Relaxed structures from a DFT study of Ni(CH3CH(CH3)NCHCHNC(CH3)CH3)(iPr-dad) adsorbed on Al/Ni-terminated NiAl(110)

They can include metastable forms and reference structures, such as a clean host or a free molecule. Learned potentials proposed many of the starting structures, and made any amorphous part.

A slab (Al56C16H31N4Ni57), relaxed in rev-vdW-DF2 with the first 56 atoms held:
164
Lattice="14.112 0 0 -4.704 11.6418 0 0 0 25" pbc="T T F"
Ni 0 0 6
Ni 7.056 0 6
Al 4.704 0.832 6
Al 11.76 0.832 6
Ni 2.352 1.663 6
Ni 9.408 1.663 6
Al 0 2.495 6
Al 7.056 2.495 6
Ni 4.704 3.326 6
Ni 11.76 3.326 6
Al 2.352 4.158 6
Al 9.408 4.158 6
Ni 0 4.989 6
Ni 7.056 4.989 6
Al -2.352 5.821 6
Al 4.704 5.821 6
Ni 2.352 6.652 6
Ni 9.408 6.652 6
Al 0 7.484 6
Al 7.056 7.484 6
Ni -2.352 8.316 6
Ni 4.704 8.316 6
Al 2.352 9.147 6
Al 9.408 9.147 6
Ni 0 9.979 6
Ni 7.056 9.979 6
Al -2.352 10.81 6
Al 4.704 10.81 6
Ni 3.528 0 8.037
Ni 10.584 0 8.037
Al 1.176 0.832 8.037
Al 8.232 0.832 8.037
Ni 5.88 1.663 8.037
Ni 12.936 1.663 8.037
Al 3.528 2.495 8.037
Al 10.584 2.495 8.037
Ni 1.176 3.326 8.037
Ni 8.232 3.326 8.037
Al -1.176 4.158 8.037
Al 5.88 4.158 8.037
Ni 3.528 4.989 8.037
Ni 10.584 4.989 8.037
Al 1.176 5.821 8.037
Al 8.232 5.821 8.037
Ni -1.176 6.652 8.037
Ni 5.88 6.652 8.037
Al 3.528 7.484 8.037
Al 10.584 7.484 8.037
Ni 1.176 8.316 8.037
Ni 8.232 8.316 8.037
Al -1.176 9.147 8.037
Al 5.88 9.147 8.037
Ni -3.528 9.979 8.037
Ni 3.528 9.979 8.037
Al 1.176 10.81 8.037
Al 8.232 10.81 8.037
Ni 7.073 0.013 10.017
Al 4.71 0.84 10.049
Al 11.755 0.815 10.044
Ni 9.413 1.657 10.043
Al 7.076 2.509 10.032
Ni 11.751 3.301 10.012
Ni 7.08 5.004 10.016
Al 11.737 5.8 10.033
Ni 9.385 6.64 10.024
Al 7.049 7.482 10.036
Ni 4.715 8.324 10.036
Al 2.368 9.16 10.038
Ni 7.035 9.961 10.02
Ni 2.35 1.687 10.074
Al 0.019 2.509 10.114
Ni 4.68 3.349 10.108
Al 9.412 4.149 10.059
Ni 0.003 5.006 10.086
Al 4.714 5.833 10.063
Ni 2.354 6.627 10.095
Al -0.003 7.494 10.063
Ni -2.351 8.328 10.09
Al 9.399 9.137 10.064
Ni -0.015 9.975 10.078
Al -2.364 10.803 10.133
Al 4.702 10.809 10.062
Ni -4.684 11.622 10.097
Al 2.341 4.162 10.161
Ni 5.963 1.684 11.938
Ni -1.243 6.638 11.937
Ni 3.577 0.051 11.99
Ni 12.875 1.627 11.97
Ni 8.259 3.315 11.988
Ni 10.55 4.964 11.996
Ni 5.93 6.688 11.983
Ni 1.231 8.346 11.953
Ni 8.172 8.271 11.968
Ni 3.542 9.991 11.993
Ni 5.861 11.635 11.988
Al -1.255 4.12 12.101
Al 5.978 4.178 12.103
Ni 3.675 5.01 12.092
Al 10.543 7.42 12.096
Al 3.561 7.521 12.142
Ni -3.626 9.896 12.112
Al 1.217 10.85 12.118
Al 8.164 10.78 12.106
Al 1.139 0.845 12.153
Al 8.249 0.829 12.203
Al 3.614 2.467 12.22
Al 10.575 2.479 12.202
Ni 1.179 3.317 12.212
Al 8.235 5.811 12.222
Al 1.089 5.893 12.2
Al 5.872 9.154 12.22
Al -1.11 9.15 12.277
N 1.402 4.741 13.736
C 2.796 5.022 13.98
Ni 2.395 1.442 14.073
C -3.067 9.519 14.064
N -1.606 9.495 14.164
C 3.779 4.092 14.429
H 2.987 6.016 14.426
H 10.627 8.559 14.405
H 12.422 0.507 14.537
H 5.33 1.362 14.492
N 3.757 2.744 14.523
H -0.599 6.561 14.474
H 0.932 8.95 14.52
C -3.873 10.594 14.585
H -0.328 4.105 14.728
N 1.118 0.234 14.797
H 6.524 3.551 14.779
H 4.669 4.599 14.818
H 9.249 10.243 14.905
C 0.535 4.756 14.97
H 0.833 10.599 15.135
C 4.926 2.096 15.217
H 0.179 2.017 15.297
C 0.006 6.151 15.3
C -0.992 9.517 15.311
C 0.497 9.563 15.33
H 0.845 6.838 15.494
C 12.785 0.545 15.575
C 6.079 3.009 15.627
C 0.137 0.979 15.657
H 6.877 2.374 16.04
H 1.749 3.242 15.988
H 12.177 1.297 16.101
H 7.888 11.217 16.06
H 3.61 0.644 16.158
C 1.249 4.194 16.2
H -0.624 6.108 16.205
H 0.902 9.251 16.302
C 4.409 1.344 16.443
H 5.786 3.73 16.408
H 2.01 4.902 16.567
H -2.782 9.548 16.55
C -1.693 9.484 16.632
H 5.226 0.78 16.92
H 0.52 4.04 17.009
C 0.613 0.925 17.112
H -1.426 8.537 17.134
H 1.647 1.275 17.218
H 4 2.051 17.184
H -1.328 10.294 17.281
H -4.148 11.532 17.488
H -0.032 1.551 17.747

A slab (Al56C16H31N4Ni57, net moment 0.6 μB), relaxed in rev-vdW-DF2 with the first 56 atoms held:
164
Lattice="14.112 0 0 -4.704 11.6418 0 0 0 25" pbc="T T F"
Ni 0 0 6
Ni 7.056 0 6
Al 4.704 0.832 6
Al 11.76 0.832 6
Ni 2.352 1.663 6
Ni 9.408 1.663 6
Al 0 2.495 6
Al 7.056 2.495 6
Ni 4.704 3.326 6
Ni 11.76 3.326 6
Al 2.352 4.158 6
Al 9.408 4.158 6
Ni 0 4.989 6
Ni 7.056 4.989 6
Al -2.352 5.821 6
Al 4.704 5.821 6
Ni 2.352 6.652 6
Ni 9.408 6.652 6
Al 0 7.484 6
Al 7.056 7.484 6
Ni -2.352 8.316 6
Ni 4.704 8.316 6
Al 2.352 9.147 6
Al 9.408 9.147 6
Ni 0 9.979 6
Ni 7.056 9.979 6
Al -2.352 10.81 6
Al 4.704 10.81 6
Ni 3.528 0 8.037
Ni 10.584 0 8.037
Al 1.176 0.832 8.037
Al 8.232 0.832 8.037
Ni 5.88 1.663 8.037
Ni 12.936 1.663 8.037
Al 3.528 2.495 8.037
Al 10.584 2.495 8.037
Ni 1.176 3.326 8.037
Ni 8.232 3.326 8.037
Al -1.176 4.158 8.037
Al 5.88 4.158 8.037
Ni 3.528 4.989 8.037
Ni 10.584 4.989 8.037
Al 1.176 5.821 8.037
Al 8.232 5.821 8.037
Ni -1.176 6.652 8.037
Ni 5.88 6.652 8.037
Al 3.528 7.484 8.037
Al 10.584 7.484 8.037
Ni 1.176 8.316 8.037
Ni 8.232 8.316 8.037
Al -1.176 9.147 8.037
Al 5.88 9.147 8.037
Ni -3.528 9.979 8.037
Ni 3.528 9.979 8.037
Al 1.176 10.81 8.037
Al 8.232 10.81 8.037
Al 4.726 0.833 10.035
Ni 2.384 1.677 10.012
Ni 9.406 1.652 10.02
Al 0.01 2.51 10.037
Al 7.047 2.482 10.044
Ni 4.669 3.307 10.01
Ni 11.762 3.344 10.017
Al 2.325 4.151 10.043
Ni -0.008 5.001 10.046
Ni 2.323 6.638 10.022
Ni 0.024 9.987 10.019
Ni 2.356 11.626 10.039
Al 11.766 0.835 10.057
Al 9.402 4.163 10.06
Al 4.681 5.806 10.06
Al 11.751 5.834 10.057
Ni 9.396 6.68 10.131
Al 7.018 7.449 10.117
Al -0.011 7.492 10.052
Al 2.36 9.136 10.054
Al 9.457 9.194 10.051
Ni 7.063 9.965 10.092
Al -2.333 10.82 10.061
Al 4.708 10.799 10.053
Ni 9.407 11.625 10.138
Ni 7.059 5.013 10.152
Ni -2.395 8.321 10.154
Ni 4.744 8.305 10.155
Ni 8.283 8.401 11.849
Ni 12.955 1.718 11.938
Ni 3.61 0.041 11.952
Ni 10.578 0.009 11.966
Ni 5.88 1.621 11.985
Ni 8.218 3.284 11.95
Ni 1.164 3.352 12.002
Ni 3.435 4.93 11.963
Ni 10.591 4.992 11.974
Ni -1.189 6.657 11.974
Ni 1.174 8.311 11.99
Ni 3.541 9.965 11.973
Al 1.222 0.925 12.066
Al 10.586 2.506 12.141
Al 5.819 4.056 12.072
Ni 5.729 6.511 12.133
Al 3.444 7.459 12.1
Al -1.101 9.164 12.095
Ni -3.438 10.089 12.121
Al 8.242 0.81 12.17
Al 3.525 2.487 12.222
Al -1.192 4.168 12.188
Al 1.145 5.831 12.209
Al 1.203 10.79 12.207
Al 8.261 5.793 12.334
Al 5.92 9.167 12.318
Al 10.573 7.46 12.396
Al 8.197 10.87 12.353
C -3.255 9.398 14.039
C 6.312 6.012 14.119
C 5.593 7.225 14.103
C -3.819 10.716 14.053
N 7.737 5.996 14.219
Ni 8.237 8.088 14.153
N 6.277 8.485 14.161
H 7.953 3.191 14.278
N 10.218 8.135 14.276
N 8.914 11.061 14.268
H -2.206 9.412 14.375
H -3.106 11.477 14.396
H 11.338 0.651 14.544
H 5.765 5.128 14.475
H -1.695 6.408 14.541
H 4.559 7.199 14.469
H 3.794 9.639 14.513
H 6.173 10.386 14.94
H 9.343 5.056 15.12
C 13.33 0.211 15.273
C 7.76 3.655 15.26
C 8.255 5.101 15.302
H -1.167 7.911 15.334
C 5.836 9.396 15.274
C 12.003 0.877 15.388
H 12.158 1.972 15.404
C -1.862 7.06 15.412
H 6.685 3.556 15.477
C 10.785 7.489 15.518
C 4.321 9.478 15.469
H 10.194 6.577 15.648
H 0.844 1.431 15.948
H 8.303 3.068 16.02
H 3.909 8.578 15.952
H 4.091 10.335 16.12
C 0.231 0.584 16.312
H 11.517 0.61 16.343
H -1.587 6.498 16.319
H 7.618 9.089 16.482
H -3.79 11.4 16.549
C 6.523 9.06 16.594
C 7.971 5.695 16.683
C 10.591 8.379 16.748
H -2.836 9.241 16.721
H 8.329 6.729 16.767
H 9.562 8.761 16.818
H 6.888 5.694 16.883
H 6.235 8.058 16.946
H -0.27 0.919 17.23
H 6.237 9.786 17.373
H 8.456 5.092 17.467
H 10.811 7.812 17.665

A slab (Al56C16H31N4Ni57), relaxed in rev-vdW-DF2 with the first 56 atoms held:
164
Lattice="14.112 0 0 -4.704 11.6418 0 0 0 25" pbc="T T F"
Ni 0 0 6
Ni 7.056 0 6
Al 4.704 0.832 6
Al 11.76 0.832 6
Ni 2.352 1.663 6
Ni 9.408 1.663 6
Al 0 2.495 6
Al 7.056 2.495 6
Ni 4.704 3.326 6
Ni 11.76 3.326 6
Al 2.352 4.158 6
Al 9.408 4.158 6
Ni 0 4.989 6
Ni 7.056 4.989 6
Al -2.352 5.821 6
Al 4.704 5.821 6
Ni 2.352 6.652 6
Ni 9.408 6.652 6
Al 0 7.484 6
Al 7.056 7.484 6
Ni -2.352 8.316 6
Ni 4.704 8.316 6
Al 2.352 9.147 6
Al 9.408 9.147 6
Ni 0 9.979 6
Ni 7.056 9.979 6
Al -2.352 10.81 6
Al 4.704 10.81 6
Ni 3.528 0 8.037
Ni 10.584 0 8.037
Al 1.176 0.832 8.037
Al 8.232 0.832 8.037
Ni 5.88 1.663 8.037
Ni 12.936 1.663 8.037
Al 3.528 2.495 8.037
Al 10.584 2.495 8.037
Ni 1.176 3.326 8.037
Ni 8.232 3.326 8.037
Al -1.176 4.158 8.037
Al 5.88 4.158 8.037
Ni 3.528 4.989 8.037
Ni 10.584 4.989 8.037
Al 1.176 5.821 8.037
Al 8.232 5.821 8.037
Ni -1.176 6.652 8.037
Ni 5.88 6.652 8.037
Al 3.528 7.484 8.037
Al 10.584 7.484 8.037
Ni 1.176 8.316 8.037
Ni 8.232 8.316 8.037
Al -1.176 9.147 8.037
Al 5.88 9.147 8.037
Ni -3.528 9.979 8.037
Ni 3.528 9.979 8.037
Al 1.176 10.81 8.037
Al 8.232 10.81 8.037
Ni 14.1 0.001 10.008
Ni 9.428 1.679 10.014
Al -0.015 2.489 10.041
Ni 11.743 3.313 10.028
Al 9.412 4.16 10.027
Ni 7.082 4.995 10.02
Al 4.723 5.814 10.049
Ni 2.38 6.656 10.004
Al 7.053 7.475 10.043
Ni 4.719 8.311 10.04
Al 2.378 9.161 10.021
Ni 7.048 9.974 10.026
Al -2.359 10.793 10.016
Al 4.706 10.819 10.047
Al 4.714 0.826 10.144
Al 11.758 0.825 10.056
Ni 2.369 1.656 10.058
Al 7.056 2.489 10.076
Ni 4.702 3.278 10.142
Al 2.355 4.154 10.056
Ni -0.025 4.995 10.064
Al -2.351 5.83 10.098
Ni 9.412 6.65 10.057
Al -0.006 7.469 10.088
Al 9.406 9.139 10.069
Ni -0.001 9.959 10.138
Ni 7.006 -0.001 10.157
Ni -2.331 8.323 10.219
Ni 1.315 8.305 11.909
Ni -3.519 10 11.947
Ni 12.914 1.639 11.983
Ni 1.139 3.322 11.953
Ni 8.297 3.354 11.962
Ni 10.533 4.931 11.964
Ni 3.568 4.982 11.956
Ni 5.898 6.67 11.993
Ni 8.166 8.301 11.964
Ni 3.554 9.972 11.96
Ni -1.306 11.607 11.951
Ni 5.903 11.627 11.987
Al 1.112 0.849 12.105
Al 8.32 0.842 12.087
Al -1.209 4.1 12.14
Al 5.926 4.219 12.095
Al 1.254 5.802 12.107
Ni -1.116 6.538 12.086
Al 8.23 10.789 12.14
Ni 5.964 1.725 12.166
Al 10.593 2.472 12.218
Al 8.219 5.816 12.215
Al 3.569 7.457 12.196
Al 10.479 7.456 12.23
Al 5.878 9.154 12.194
Al 3.443 2.467 12.295
Al 1.165 10.732 12.319
Al -1.055 9.029 12.375
N -1.384 7.656 13.79
C 6.087 0.946 14.095
C 5.429 2.212 14.103
N 4.015 2.43 14.227
C -2.783 7.764 14.166
Ni -1.001 10.731 14.153
N 0.871 11.26 14.226
H 3.437 10.128 14.294
H 7.125 1.034 14.442
H 1.52 3.024 14.538
H 6.049 3.022 14.507
H -0.317 5.108 14.519
H 0.524 7.417 14.584
H 1.191 0.483 14.666
H 10.913 6.882 14.683
C -3.291 8.989 14.733
N -2.747 10.187 14.742
C -0.512 7.25 14.941
H 8.576 10.619 14.937
H 2.113 4.549 15.217
H 9.818 8.876 15.163
H 1.188 9.464 15.211
C 3.541 2.992 15.305
C -0.668 5.774 15.32
C 3.074 10.442 15.288
C 1.546 10.496 15.345
C 2.129 3.45 15.351
C -3.5 11.294 15.402
H -1.72 5.524 15.531
H 3.555 11.4 15.543
C 9.165 11.004 15.783
H -0.772 9.157 15.995
H 3.425 9.696 16.018
H 13.4 0.305 16.102
H -0.084 5.558 16.229
C -0.754 8.081 16.206
H 2.992 0.479 16.336
H 1.673 3.232 16.328
H 4.933 4.263 16.312
C 4.411 3.303 16.484
C 1.992 0.125 16.626
H 5.182 2.537 16.642
H 9.089 10.289 16.619
H -1.713 7.817 16.678
C 1.111 11.028 16.712
H 0.02 11.029 16.828
H 6.181 0.416 16.854
H 0.047 7.88 16.935
H 1.462 0.95 17.126
H -2.594 10.943 17.349
H 3.808 3.413 17.395
H 1.541 10.411 17.515

A slab (Al56C16H31N4Ni57, net moment 1 μB), relaxed in rev-vdW-DF2 with the first 56 atoms held:
164
Lattice="14.112 0 0 -4.704 11.6418 0 0 0 25" pbc="T T F"
Ni 0 0 6
Ni 7.056 0 6
Al 4.704 0.832 6
Al 11.76 0.832 6
Ni 2.352 1.663 6
Ni 9.408 1.663 6
Al 0 2.495 6
Al 7.056 2.495 6
Ni 4.704 3.326 6
Ni 11.76 3.326 6
Al 2.352 4.158 6
Al 9.408 4.158 6
Ni 0 4.989 6
Ni 7.056 4.989 6
Al -2.352 5.821 6
Al 4.704 5.821 6
Ni 2.352 6.652 6
Ni 9.408 6.652 6
Al 0 7.484 6
Al 7.056 7.484 6
Ni -2.352 8.316 6
Ni 4.704 8.316 6
Al 2.352 9.147 6
Al 9.408 9.147 6
Ni 0 9.979 6
Ni 7.056 9.979 6
Al -2.352 10.81 6
Al 4.704 10.81 6
Ni 3.528 0 8.037
Ni 10.584 0 8.037
Al 1.176 0.832 8.037
Al 8.232 0.832 8.037
Ni 5.88 1.663 8.037
Ni 12.936 1.663 8.037
Al 3.528 2.495 8.037
Al 10.584 2.495 8.037
Ni 1.176 3.326 8.037
Ni 8.232 3.326 8.037
Al -1.176 4.158 8.037
Al 5.88 4.158 8.037
Ni 3.528 4.989 8.037
Ni 10.584 4.989 8.037
Al 1.176 5.821 8.037
Al 8.232 5.821 8.037
Ni -1.176 6.652 8.037
Ni 5.88 6.652 8.037
Al 3.528 7.484 8.037
Al 10.584 7.484 8.037
Ni 1.176 8.316 8.037
Ni 8.232 8.316 8.037
Al -1.176 9.147 8.037
Al 5.88 9.147 8.037
Ni -3.528 9.979 8.037
Ni 3.528 9.979 8.037
Al 1.176 10.81 8.037
Al 8.232 10.81 8.037
Ni 0.004 0.009 10.026
Ni 7.086 0.006 10.013
Ni 2.356 1.672 10.042
Ni 9.402 1.66 10.035
Ni 4.7 3.318 10.039
Al 2.349 4.162 10.047
Ni -0.019 4.992 10.014
Ni 7.045 4.97 10.012
Al 7.056 7.479 10.026
Ni 7.056 9.97 10.025
Al 4.727 10.82 10.041
Al 4.714 0.821 10.053
Al 11.763 0.831 10.065
Al -0.005 2.492 10.061
Al 7.045 2.484 10.052
Ni 11.726 3.341 10.079
Al 9.397 4.16 10.07
Al 4.708 5.812 10.061
Al 11.727 5.807 10.087
Ni 2.382 6.702 10.132
Ni 9.443 6.674 10.114
Al 0.015 7.486 10.073
Ni 4.698 8.313 10.069
Al 2.347 9.155 10.09
Al 9.414 9.154 10.063
Al -2.346 10.816 10.052
Ni -2.347 8.301 10.16
Ni -0.031 9.922 10.154
Ni -1.168 6.607 11.942
Ni 8.2 8.298 11.945
Ni 3.534 0.018 11.969
Ni 5.882 1.671 11.994
Ni 12.937 1.662 12
Ni 1.185 3.314 11.988
Ni 8.187 3.281 11.97
Ni 3.535 4.966 11.964
Ni 5.913 6.647 11.965
Ni -3.52 10.019 11.967
Ni 3.602 10.023 11.951
Ni 5.885 11.63 11.999
Al 10.567 2.436 12.144
Al -1.14 4.136 12.129
Ni 10.549 4.914 12.101
Al 1.182 5.777 12.082
Al 8.185 5.795 12.075
Ni 1.2 8.299 12.113
Al 1.222 10.852 12.084
Al 1.175 0.837 12.194
Al 8.232 0.825 12.213
Al 3.533 2.497 12.187
Al 5.873 4.158 12.2
Al 5.914 9.158 12.162
Al 8.238 10.814 12.151
Al 3.632 7.478 12.29
Al 10.539 7.533 12.379
Al -1.222 9.178 12.383
C 10.239 5.554 14.042
C 1.551 7.581 14.001
C 0.781 8.792 14.069
N 10.57 6.964 14.229
N 2.996 7.586 14.172
H 9.212 5.272 14.319
N -0.651 8.76 14.256
H 1.053 6.687 14.406
Ni -1.43 6.91 14.351
H -0.953 11.534 14.447
H 1.295 9.682 14.457
C 11.203 4.652 14.594
H 5.492 6.926 14.602
H 9.917 9.582 14.639
H 8.385 8.71 14.746
H 10.899 3.618 14.821
H 1.045 4.577 14.774
N -1.702 5.086 14.934
H -0.926 3.142 15.165
C 3.565 7.542 15.341
H 5.446 8.551 15.299
C 9.337 8.894 15.273
H -2.235 9.575 15.298
C 5.054 7.524 15.422
C -1.142 9.581 15.416
C -0.706 11.047 15.405
C 10.07 7.58 15.517
H 0.374 11.176 15.585
C -0.877 4.116 15.694
C 0.58 4.541 15.772
H 8.239 6.428 15.861
H -3.149 7.797 16.132
H 9.125 9.396 16.231
H -1.238 11.585 16.205
H 0.663 5.526 16.259
H 1.151 3.814 16.37
C 9.191 6.656 16.365
H 5.396 7.142 16.394
H 1.725 7.607 16.485
H 9.69 5.711 16.62
C 2.806 7.513 16.625
H -0.999 7.857 16.765
C -0.78 8.938 16.759
H 0.289 9.076 16.982
H 11.613 3.601 17.073
C -1.456 3.946 17.104
H 3.018 6.567 17.152
H 8.955 7.176 17.305
H 3.16 8.323 17.285
H -1.429 4.908 17.642
H -1.349 9.412 17.574
H -0.869 3.211 17.675

A slab (Al56C16H31N4Ni57), relaxed in rev-vdW-DF2 with the first 56 atoms held:
164
Lattice="14.112 0 0 -4.704 11.6418 0 0 0 25" pbc="T T F"
Ni 0 0 6
Ni 7.056 0 6
Al 4.704 0.832 6
Al 11.76 0.832 6
Ni 2.352 1.663 6
Ni 9.408 1.663 6
Al 0 2.495 6
Al 7.056 2.495 6
Ni 4.704 3.326 6
Ni 11.76 3.326 6
Al 2.352 4.158 6
Al 9.408 4.158 6
Ni 0 4.989 6
Ni 7.056 4.989 6
Al -2.352 5.821 6
Al 4.704 5.821 6
Ni 2.352 6.652 6
Ni 9.408 6.652 6
Al 0 7.484 6
Al 7.056 7.484 6
Ni -2.352 8.316 6
Ni 4.704 8.316 6
Al 2.352 9.147 6
Al 9.408 9.147 6
Ni 0 9.979 6
Ni 7.056 9.979 6
Al -2.352 10.81 6
Al 4.704 10.81 6
Ni 3.528 0 8.037
Ni 10.584 0 8.037
Al 1.176 0.832 8.037
Al 8.232 0.832 8.037
Ni 5.88 1.663 8.037
Ni 12.936 1.663 8.037
Al 3.528 2.495 8.037
Al 10.584 2.495 8.037
Ni 1.176 3.326 8.037
Ni 8.232 3.326 8.037
Al -1.176 4.158 8.037
Al 5.88 4.158 8.037
Ni 3.528 4.989 8.037
Ni 10.584 4.989 8.037
Al 1.176 5.821 8.037
Al 8.232 5.821 8.037
Ni -1.176 6.652 8.037
Ni 5.88 6.652 8.037
Al 3.528 7.484 8.037
Al 10.584 7.484 8.037
Ni 1.176 8.316 8.037
Ni 8.232 8.316 8.037
Al -1.176 9.147 8.037
Al 5.88 9.147 8.037
Ni -3.528 9.979 8.037
Ni 3.528 9.979 8.037
Al 1.176 10.81 8.037
Al 8.232 10.81 8.037
Ni 2.358 1.653 10.036
Ni 9.425 1.653 10.031
Al 0.022 2.494 10.044
Ni 4.711 3.305 10.037
Ni 11.771 3.336 10.017
Ni 0.015 4.986 10.032
Ni 7.053 4.97 10.012
Al 4.694 5.793 10.04
Al 0.011 7.472 10.013
Al 7.041 7.483 10.049
Ni 0.003 9.98 9.99
Al 4.708 0.833 10.05
Al 11.785 0.842 10.054
Al 7.06 2.487 10.055
Al 2.352 4.142 10.05
Al 9.408 4.155 10.05
Al -2.346 5.811 10.057
Ni 2.369 6.648 10.078
Ni 9.401 6.694 10.134
Ni -2.354 8.31 10.078
Ni 4.655 8.295 10.131
Al 2.354 9.14 10.073
Al -2.363 10.803 10.101
Al 4.702 10.786 10.077
Ni 2.364 11.611 10.051
Ni 9.413 11.614 10.113
Al 9.419 9.145 10.175
Ni 7.102 9.979 10.16
Ni 10.574 0.102 11.948
Ni 5.829 6.589 11.936
Ni -1.105 6.653 11.947
Ni 1.149 8.251 11.943
Ni 3.568 0.027 11.994
Ni 5.885 1.65 11.994
Ni 13 1.725 11.967
Ni 1.191 3.317 11.991
Ni 8.234 3.305 11.992
Ni 3.527 4.937 11.966
Ni 10.587 4.971 11.972
Al 8.225 0.861 12.086
Al 8.207 5.741 12.129
Ni 8.091 8.208 12.108
Al -1.087 9.165 12.076
Al 5.826 9.184 12.132
Ni 3.449 9.961 12.118
Al 1.134 10.809 12.093
Al 1.225 0.844 12.179
Al 3.54 2.484 12.204
Al 10.615 2.528 12.151
Al 5.883 4.131 12.189
Al -1.167 4.176 12.184
Al 1.186 5.779 12.187
Al 10.702 7.426 12.192
Ni -3.447 10.002 12.159
Al 3.501 7.421 12.349
Al 8.229 10.906 12.294
N 10.401 8.561 13.755
C 9.052 8.102 13.93
C 7.874 8.893 14.028
N 7.839 10.343 14.134
Ni 5.986 10.818 14.148
C 3.404 9.968 14.166
N 3.72 7.565 14.326
H 8.966 7.12 14.431
H 2.325 10.056 14.411
H 13.393 1.247 14.505
H 3.794 5.511 14.46
H 7.052 8.365 14.528
H -0.969 9.204 14.635
N 4.188 11.107 14.627
H -1.654 6.796 14.704
H 6.273 0.796 14.814
C 3.859 8.745 14.845
H -2.161 10.5 14.897
H 6.05 6.31 15.002
C -2.983 8.478 15.081
H 10.193 1.575 15.22
H 8.717 2.571 15.206
C 3.892 6.356 15.169
C -1.857 9.494 15.222
H 9.647 10.625 15.172
C 8.349 0.465 15.279
H 10.848 6.306 15.274
C 8.582 10.864 15.334
C -2.476 7.066 15.387
C 13.155 0.735 15.452
C 9.177 1.658 15.626
C 6.905 0.508 15.679
H 12.134 1.023 15.743
H 1.781 6.319 15.684
C 5.282 6.279 15.793
H 10.367 8.734 15.84
H 4.253 8.848 15.872
H 1.83 11.183 16.051
H -0.263 1.107 16.222
C 2.758 6.26 16.188
H 5.391 5.327 16.335
H -1.541 9.536 16.278
H -2.1 7.017 16.422
H 6.753 1.269 16.457
H 5.467 7.097 16.507
H 8.204 9.096 16.586
C 8.101 10.19 16.621
H 9.223 1.79 16.721
H 2.812 5.299 16.721
H 7.037 10.43 16.798
H 2.817 7.072 16.931
H 8.682 10.559 17.48
